Relaxed surfaces of OZr6Au2 (I4/mmm)

Miller indices refer to the conventional cell with roughly a = 4.5 Å, c = 16.8 Å. A slab's termination, or an adsorbate's site, needn't be the most stable one. Unless it was free, the lattice is the bulk crystal's, which may come from another functional.

A (001) slab with Zr2O beyond the crystal's formula (Au2O2Zr8), relaxed in r2SCAN:
12
Lattice="4.5413 0 0 0 4.5413 0 0 0 23.4257" pbc="T T F"
O 0 0 7.357
Zr 2.271 0 7.631
Zr 0 2.271 7.631
Zr 0 0 9.756
Zr 2.271 2.271 9.77
Au 2.271 0 11.713
Au 0 2.271 11.713
Zr 0 0 13.656
Zr 2.271 2.271 13.669
Zr 2.271 0 15.795
Zr 0 2.271 15.795
O 2.271 2.271 16.068

A (001) slab with Au2 beyond the crystal's formula (Au6O2Zr12), relaxed in r2SCAN:
20
Lattice="4.5413 0 0 0 4.5413 0 0 0 31.8513" pbc="T T F"
Au 2.271 0 7.617
Au 0 2.271 7.617
Zr 0 0 9.36
Zr 2.271 2.271 9.46
Zr 2.271 0 11.696
Zr 0 2.271 11.696
O 2.271 2.271 11.693
Zr 2.271 2.271 13.92
Zr 0 0 14.051
Au 2.271 0 15.926
Au 0 2.271 15.926
Zr 2.271 2.271 17.801
Zr 0 0 17.931
O 0 0 20.159
Zr 2.271 0 20.156
Zr 0 2.271 20.156
Zr 0 0 22.391
Zr 2.271 2.271 22.491
Au 2.271 0 24.234
Au 0 2.271 24.234

A (001) slab with Zr4 beyond the crystal's formula (Au8O4Zr28), relaxed in r2SCAN:
40
Lattice="4.5413 0 0 0 9.0825 0 0 0 31.8513" pbc="T T F"
O 0 4.541 7.309
Zr 2.271 4.541 7.593
Zr 2.271 0 7.732
Zr 0 2.291 7.654
Zr 0 6.791 7.654
Zr 0 4.541 9.718
Zr 0 0 9.789
Zr 2.271 2.309 9.767
Zr 2.271 6.774 9.767
Au 2.271 0 11.655
Au 0 2.305 11.682
Au 2.271 4.541 11.724
Au 0 6.778 11.682
Zr 0 0 13.592
Zr 0 4.541 13.599
Zr 2.271 2.262 13.694
Zr 2.271 6.821 13.694
Zr 2.271 0 15.932
Zr 0 2.271 15.926
O 2.271 2.271 15.926
Zr 2.271 4.541 15.919
Zr 0 6.812 15.926
O 2.271 6.812 15.926
Zr 2.271 2.279 18.158
Zr 2.271 6.803 18.158
Zr 0 0 18.253
Zr 0 4.541 18.259
Au 2.271 0 20.127
Au 0 2.236 20.169
Au 2.271 4.541 20.197
Au 0 6.846 20.169
Zr 0 0 22.133
Zr 2.271 2.232 22.085
Zr 0 4.541 22.062
Zr 2.271 6.85 22.085
Zr 2.271 4.541 24.12
Zr 0 2.25 24.198
Zr 0 6.833 24.198
Zr 2.271 0 24.258
O 0 0 24.542

A (001) slab with Au2 beyond the crystal's formula (Au10O4Zr24), relaxed in r2SCAN:
38
Lattice="6.4223 0 0 0 6.4223 0 0 0 31.8513" pbc="T T F"
Au 1.606 1.606 7.636
Au 4.817 1.606 7.621
Au 4.817 4.817 7.634
Zr 3.198 3.225 9.385
Zr 0.013 6.408 9.385
Zr 3.217 0.006 9.469
Zr 6.416 3.206 9.469
Zr 1.606 1.606 11.698
Zr 4.817 1.606 11.669
O 0.001 3.212 11.699
Zr 1.606 4.817 11.68
Zr 4.817 4.817 11.699
O 3.21 6.421 11.699
Zr 3.213 0.001 13.917
Zr 6.421 3.21 13.917
Zr 3.209 3.213 14.046
Zr 0.002 6.42 14.046
Au 1.606 1.606 15.933
Au 4.817 1.606 15.919
Au 1.606 4.817 15.918
Au 4.817 4.817 15.932
Zr 3.209 0.002 17.805
Zr 0.002 3.209 17.805
Zr 3.213 3.213 17.935
Zr 6.421 6.421 17.935
O 0.001 0.001 20.152
Zr 1.606 1.606 20.171
Zr 4.817 1.606 20.152
O 3.21 3.21 20.152
Zr 1.606 4.817 20.153
Zr 4.817 4.817 20.182
Zr 3.217 3.217 22.383
Zr 6.416 6.417 22.383
Zr 3.198 0.014 22.466
Zr 0.013 3.197 22.466
Au 4.817 1.606 24.218
Au 1.606 4.817 24.216
Au 4.817 4.817 24.23
